Relaxed structures: P-6m2 GaSe(0001) on I-42d CuPN2(110)

4 cells of GaSe(0001) on 2 of CuPN2(110), with [10-10] along [1-10]; the film is strained by +2.0% and −3.4% in the plane and +0.5% along its normal. The learned potential PET-MAD placed the film on the substrate, for up to three pairs of terminations. DFT then relaxed up to 6 Å on each side of the interface, with the rest of the substrate held and the rest of the film rigid, and the same atoms of each slab alone.

The interface (24 Cu, 32 Ga, 48 N, 24 P and 32 Se atoms), relaxed in r2SCAN+rVV10:
160
Lattice="3.9928 4.8645 0 -5.9265 4.8645 0 0 0 64" pbc="T T F"
N -3.778 3.248 7.158
N 1.181 3.248 7.158
Cu -0.231 2.076 7.45
Cu -1.198 6.941 7.45
N -1.915 5.206 7.925
N 3.045 5.206 7.925
P -3.369 4.457 8.014
P 1.591 4.457 8.014
Cu -2.926 2.503 8.961
Cu 2.034 2.503 8.961
N -4.38 5.368 8.955
N 0.58 5.368 8.955
P -0.975 4.859 9.229
P 3.985 4.859 9.229
N -1.06 3.24 9.495
N -2.027 8.104 9.495
N -0.592 0.812 10.55
N -1.558 5.677 10.55
P -0.482 2.437 10.791
Cu -3.45 4.848 10.773
Cu 1.509 4.848 10.773
P -1.449 7.302 10.791
N 1.1 2.829 11.024
N 0.134 7.694 11.024
N -1.385 2.841 12.111
N -2.352 7.706 12.111
Cu 0 0 12.344
P -2.963 2.432 12.344
P 1.996 2.432 12.344
Cu -0.967 4.864 12.344
N -4.018 5.679 12.611
N 0.941 5.678 12.611
N -3.535 3.246 13.651
N 1.425 3.246 13.651
Cu -0.483 2.432 13.918
P -3.447 4.865 13.918
P 1.513 4.864 13.918
Cu -1.45 7.297 13.918
N -1.877 5.267 14.184
N 3.083 5.267 14.184
N -4.356 5.267 15.225
N 0.603 5.267 15.225
P 0 0 15.491
Cu -2.963 2.432 15.491
Cu 1.996 2.432 15.491
P -0.967 4.864 15.491
N -1.055 3.246 15.757
N -2.022 8.111 15.757
N -0.572 0.814 16.798
N -1.539 5.679 16.798
P -0.483 2.432 17.064
Cu -3.447 4.865 17.064
Cu 1.513 4.864 17.064
P -1.45 7.297 17.064
N 1.087 2.834 17.331
N 0.12 7.699 17.331
N -1.393 2.834 18.371
N -2.36 7.699 18.371
Cu 0 0 18.637
P -2.963 2.432 18.637
P 1.996 2.432 18.637
Cu -0.967 4.864 18.637
N -4.018 5.679 18.904
N 0.941 5.678 18.904
N -3.535 3.246 19.945
N 1.425 3.246 19.945
Cu -0.483 2.449 20.215
P -3.436 4.87 20.212
P 1.524 4.87 20.211
Cu -1.449 7.31 20.208
N -1.859 5.269 20.454
N 3.099 5.277 20.455
N -4.332 5.272 21.534
N 0.628 5.269 21.531
P 0.009 0.026 21.781
Cu -2.93 2.408 21.765
P -0.954 4.883 21.779
Cu -3.905 7.273 21.776
N -2.037 8.131 22.034
N -1.061 3.263 22.051
N -0.563 0.83 23.073
N -1.534 5.695 23.059
P -1.459 7.301 23.341
P -0.495 2.437 23.371
Cu -3.403 4.931 23.589
Cu 1.574 4.921 23.594
N 0.09 7.814 23.631
N 1.053 2.95 23.669
P -3.832 6.878 24.544
P 1.105 6.857 24.523
N -1.444 2.762 24.681
N -2.385 7.633 24.662
N 0.651 5.611 25.323
N -4.21 5.633 25.383
Cu -0.86 4.473 25.496
Cu -1.586 9.216 25.485
Se 1.361 2.677 27.927
Se -1.586 5.041 27.866
Se 1.931 6.298 27.973
Se -1.106 8.698 27.954
Ga -0.742 3.087 29.132
Ga 2.708 4.291 29.141
Ga -3.718 5.523 29.055
Ga -0.22 6.68 29.086
Ga -0.743 3.086 31.55
Ga -3.709 5.506 31.511
Ga -0.238 6.714 31.526
Ga 2.732 4.29 31.554
Se 1.376 2.64 32.703
Se -1.587 5.073 32.703
Se 1.891 6.289 32.703
Se -1.072 8.721 32.703
Se -0.757 3.064 35.99
Se 2.721 4.28 35.99
Se -3.72 5.496 35.99
Se -0.242 6.712 35.99
Ga 0.08 1.063 37.157
Ga -2.884 3.495 37.157
Ga 0.595 4.711 37.157
Ga -2.369 7.144 37.157
Ga 0.081 1.063 39.589
Ga -2.882 3.495 39.589
Ga 0.596 4.711 39.589
Ga -2.368 7.143 39.589
Se -0.757 3.065 40.757
Se 2.721 4.281 40.757
Se -3.72 5.497 40.757
Se -0.242 6.713 40.757
Se 1.378 2.644 44.045
Se -1.585 5.076 44.045
Se 1.893 6.292 44.045
Se -1.07 8.725 44.045
Ga -0.747 3.077 45.213
Ga 2.731 4.293 45.213
Ga -3.711 5.509 45.213
Ga -0.233 6.725 45.213
Ga -0.748 3.072 47.645
Ga 2.73 4.288 47.645
Ga -3.711 5.505 47.645
Ga -0.233 6.721 47.645
Se 1.376 2.64 48.815
Se -1.587 5.073 48.815
Se 1.891 6.289 48.815
Se -1.072 8.721 48.815
Se -0.757 3.064 52.102
Se 2.721 4.28 52.102
Se -3.72 5.496 52.102
Se -0.242 6.712 52.102
Ga 0.082 1.064 53.271
Ga -2.881 3.496 53.271
Ga 0.596 4.712 53.271
Ga -2.367 7.144 53.271
Ga 0.079 1.064 55.708
Ga -2.884 3.497 55.708
Ga 0.594 4.713 55.708
Ga -2.369 7.145 55.708
Se -0.759 3.065 56.878
Se 2.719 4.281 56.878
Se -3.722 5.498 56.878
Se -0.244 6.714 56.878

The strained slab of P-6m2 GaSe(0001) alone (32 Ga and 32 Se atoms), relaxed in r2SCAN+rVV10:
64
Lattice="3.9928 4.8645 0 -5.9265 4.8645 0 0 0 43.2" pbc="T T F"
Se 1.388 2.651 7.125
Se -1.576 5.082 7.125
Se 1.901 6.298 7.124
Se -1.062 8.73 7.124
Ga -0.738 3.081 8.295
Ga 2.739 4.298 8.294
Ga -3.702 5.513 8.294
Ga -0.225 6.729 8.294
Ga -0.735 3.081 10.732
Ga 2.743 4.298 10.73
Ga -3.699 5.513 10.731
Ga -0.22 6.729 10.731
Se 1.389 2.649 11.9
Se -1.574 5.081 11.9
Se 1.904 6.297 11.9
Se -1.059 8.73 11.9
Se -0.744 3.072 15.188
Se 2.735 4.288 15.188
Se -3.707 5.504 15.188
Se -0.229 6.721 15.188
Ga 0.093 1.071 16.355
Ga -2.87 3.504 16.355
Ga 0.608 4.72 16.355
Ga -2.356 7.152 16.355
Ga 0.094 1.071 18.786
Ga -2.869 3.503 18.786
Ga 0.609 4.72 18.786
Ga -2.354 7.152 18.786
Se -0.744 3.073 19.954
Se 2.734 4.289 19.954
Se -3.707 5.505 19.954
Se -0.229 6.722 19.954
Se 1.392 2.653 23.242
Se -1.572 5.085 23.242
Se 1.906 6.301 23.242
Se -1.057 8.733 23.242
Ga -0.734 3.085 24.411
Ga 2.744 4.301 24.411
Ga -3.698 5.517 24.411
Ga -0.22 6.734 24.411
Ga -0.735 3.081 26.842
Ga 2.743 4.297 26.842
Ga -3.698 5.513 26.842
Ga -0.22 6.729 26.842
Se 1.389 2.649 28.012
Se -1.574 5.081 28.012
Se 1.904 6.297 28.012
Se -1.059 8.73 28.012
Se -0.744 3.072 31.299
Se 2.735 4.288 31.299
Se -3.707 5.504 31.299
Se -0.229 6.721 31.299
Ga 0.095 1.072 32.468
Ga -2.868 3.505 32.468
Ga 0.61 4.721 32.468
Ga -2.354 7.153 32.468
Ga 0.092 1.073 34.906
Ga -2.871 3.505 34.906
Ga 0.607 4.721 34.906
Ga -2.356 7.153 34.906
Se -0.746 3.074 36.076
Se 2.732 4.29 36.076
Se -3.709 5.506 36.076
Se -0.231 6.722 36.076

The interface (24 Cu, 32 Ga, 48 N, 24 P and 32 Se atoms), relaxed in r2SCAN+rVV10:
160
Lattice="3.9928 4.8645 0 -5.9265 4.8645 0 0 0 64" pbc="T T F"
N -3.778 3.248 7.157
N 1.181 3.248 7.157
Cu -0.231 2.076 7.449
Cu -1.198 6.941 7.449
N -1.915 5.206 7.923
N 3.045 5.206 7.923
P -3.369 4.457 8.013
P 1.591 4.457 8.013
Cu -2.926 2.503 8.96
Cu 2.034 2.503 8.96
N -4.38 5.368 8.954
N 0.58 5.368 8.954
P -0.975 4.859 9.228
P 3.985 4.859 9.228
N -1.06 3.24 9.494
N -2.027 8.104 9.494
N -0.592 0.812 10.549
N -1.558 5.677 10.549
P -0.482 2.437 10.79
Cu -3.45 4.848 10.772
Cu 1.509 4.848 10.772
P -1.449 7.302 10.79
N 1.1 2.829 11.022
N 0.134 7.694 11.022
N -1.385 2.841 12.11
N -2.352 7.706 12.11
Cu 0 0 12.343
P -2.963 2.432 12.343
P 1.996 2.432 12.343
Cu -0.967 4.864 12.343
N -4.018 5.679 12.609
N 0.941 5.678 12.609
N -3.535 3.246 13.65
N 1.425 3.246 13.65
Cu -0.483 2.432 13.916
P -3.447 4.865 13.916
P 1.513 4.864 13.916
Cu -1.45 7.297 13.916
N -1.877 5.267 14.183
N 3.083 5.267 14.183
N -4.356 5.267 15.223
N 0.603 5.267 15.223
P 0 0 15.49
Cu -2.963 2.432 15.49
Cu 1.996 2.432 15.49
P -0.967 4.864 15.49
N -1.055 3.246 15.756
N -2.022 8.111 15.756
N -0.572 0.814 16.797
N -1.539 5.679 16.797
P -0.483 2.432 17.063
Cu -3.447 4.865 17.063
Cu 1.513 4.864 17.063
P -1.45 7.297 17.063
N 1.087 2.834 17.329
N 0.12 7.699 17.329
N -1.393 2.834 18.37
N -2.36 7.699 18.37
Cu 0 0 18.636
P -2.963 2.432 18.636
P 1.996 2.432 18.636
Cu -0.967 4.864 18.636
N -4.018 5.679 18.903
N 0.941 5.678 18.903
N -3.535 3.246 19.943
N 1.425 3.246 19.943
Cu -0.483 2.449 20.213
P -3.436 4.87 20.211
P 1.524 4.87 20.21
Cu -1.449 7.31 20.207
N -1.859 5.27 20.452
N 3.099 5.277 20.454
N -4.332 5.272 21.532
N 0.629 5.269 21.529
P 0.01 0.027 21.78
Cu -2.93 2.408 21.764
P -0.954 4.884 21.778
Cu -3.904 7.273 21.774
N -1.061 3.263 22.05
N -2.037 8.132 22.033
N -0.562 0.831 23.071
N -1.534 5.696 23.058
P -1.459 7.302 23.34
P -0.495 2.438 23.37
Cu -3.402 4.931 23.591
Cu 1.573 4.922 23.591
N 0.09 7.815 23.63
N 1.053 2.951 23.667
P -3.832 6.879 24.543
P 1.106 6.858 24.522
N -1.443 2.762 24.68
N -2.385 7.634 24.661
N 0.652 5.611 25.322
N -4.211 5.635 25.383
Cu -0.858 4.473 25.496
Cu -1.589 9.221 25.477
Se 1.367 2.681 27.927
Se -1.58 5.045 27.865
Se 1.937 6.302 27.973
Se -1.099 8.702 27.953
Ga -0.736 3.092 29.132
Ga 2.715 4.295 29.14
Ga -3.713 5.527 29.054
Ga -0.214 6.685 29.085
Ga -0.738 3.089 31.549
Ga -3.704 5.509 31.51
Ga -0.233 6.716 31.526
Ga 2.736 4.293 31.553
Se 1.381 2.643 32.702
Se -1.582 5.076 32.702
Se 1.896 6.292 32.702
Se -1.067 8.724 32.702
Se 0.038 1.007 35.99
Se -2.925 3.439 35.99
Se 0.553 4.655 35.99
Se -2.41 7.087 35.99
Ga 1.39 2.655 37.158
Ga -1.573 5.088 37.158
Ga 1.905 6.304 37.158
Ga -1.058 8.736 37.158
Ga 1.39 2.651 39.589
Ga -1.574 5.083 39.589
Ga 1.904 6.299 39.589
Ga -1.059 8.732 39.589
Se 0.036 1.003 40.759
Se -2.927 3.435 40.759
Se 0.551 4.651 40.759
Se -2.412 7.084 40.759
Se 1.381 2.642 44.047
Se -1.582 5.074 44.047
Se 1.896 6.291 44.047
Se -1.067 8.723 44.047
Ga -0.746 3.074 45.214
Ga 2.732 4.29 45.214
Ga -3.709 5.506 45.214
Ga -0.231 6.722 45.214
Ga -0.745 3.074 47.645
Ga 2.734 4.29 47.645
Ga -3.708 5.506 47.645
Ga -0.23 6.722 47.645
Se 1.381 2.643 48.813
Se -1.582 5.076 48.813
Se 1.896 6.292 48.813
Se -1.067 8.724 48.813
Se 0.038 1.007 52.102
Se -2.925 3.439 52.102
Se 0.553 4.655 52.102
Se -2.41 7.087 52.102
Ga 1.392 2.655 53.27
Ga -1.572 5.088 53.27
Ga 1.906 6.304 53.27
Ga -1.057 8.736 53.27
Ga 1.387 2.655 55.708
Ga -1.576 5.087 55.708
Ga 1.902 6.303 55.708
Ga -1.061 8.736 55.708
Se 0.035 1.008 56.877
Se -2.929 3.44 56.877
Se 0.55 4.656 56.877
Se -2.414 7.088 56.877

The strained slab of P-6m2 GaSe(0001) alone (32 Ga and 32 Se atoms), relaxed in r2SCAN+rVV10:
64
Lattice="3.9928 4.8645 0 -5.9265 4.8645 0 0 0 43.2" pbc="T T F"
Se 1.393 2.656 7.124
Se -1.57 5.087 7.124
Se 1.909 6.305 7.125
Se -1.055 8.736 7.124
Ga -0.732 3.09 8.294
Ga 2.746 4.304 8.294
Ga -3.696 5.52 8.294
Ga -0.218 6.735 8.293
Ga -0.73 3.087 10.731
Ga 2.748 4.303 10.731
Ga -3.693 5.519 10.731
Ga -0.216 6.735 10.73
Se 1.395 2.654 11.9
Se -1.568 5.087 11.9
Se 1.91 6.303 11.9
Se -1.053 8.735 11.9
Se 0.052 1.018 15.188
Se -2.911 3.45 15.188
Se 0.567 4.666 15.188
Se -2.396 7.098 15.188
Ga 1.404 2.667 16.356
Ga -1.559 5.099 16.356
Ga 1.919 6.315 16.356
Ga -1.044 8.747 16.356
Ga 1.404 2.662 18.788
Ga -1.56 5.094 18.788
Ga 1.918 6.311 18.788
Ga -1.045 8.743 18.788
Se 0.05 1.014 19.958
Se -2.913 3.446 19.958
Se 0.565 4.663 19.958
Se -2.398 7.095 19.958
Se 1.395 2.653 23.245
Se -1.568 5.086 23.245
Se 1.91 6.302 23.245
Se -1.053 8.734 23.245
Ga -0.732 3.085 24.412
Ga 2.746 4.301 24.412
Ga -3.695 5.517 24.412
Ga -0.217 6.733 24.412
Ga -0.731 3.085 26.843
Ga 2.747 4.301 26.843
Ga -3.694 5.517 26.843
Ga -0.216 6.733 26.843
Se 1.395 2.654 28.012
Se -1.568 5.087 28.012
Se 1.91 6.303 28.012
Se -1.053 8.735 28.012
Se 0.052 1.018 31.3
Se -2.911 3.45 31.3
Se 0.567 4.666 31.3
Se -2.396 7.098 31.3
Ga 1.406 2.667 32.468
Ga -1.558 5.099 32.468
Ga 1.92 6.315 32.468
Ga -1.043 8.747 32.468
Ga 1.401 2.666 34.906
Ga -1.562 5.098 34.906
Ga 1.916 6.315 34.906
Ga -1.047 8.747 34.906
Se 0.049 1.019 36.076
Se -2.915 3.451 36.076
Se 0.563 4.667 36.076
Se -2.4 7.1 36.076
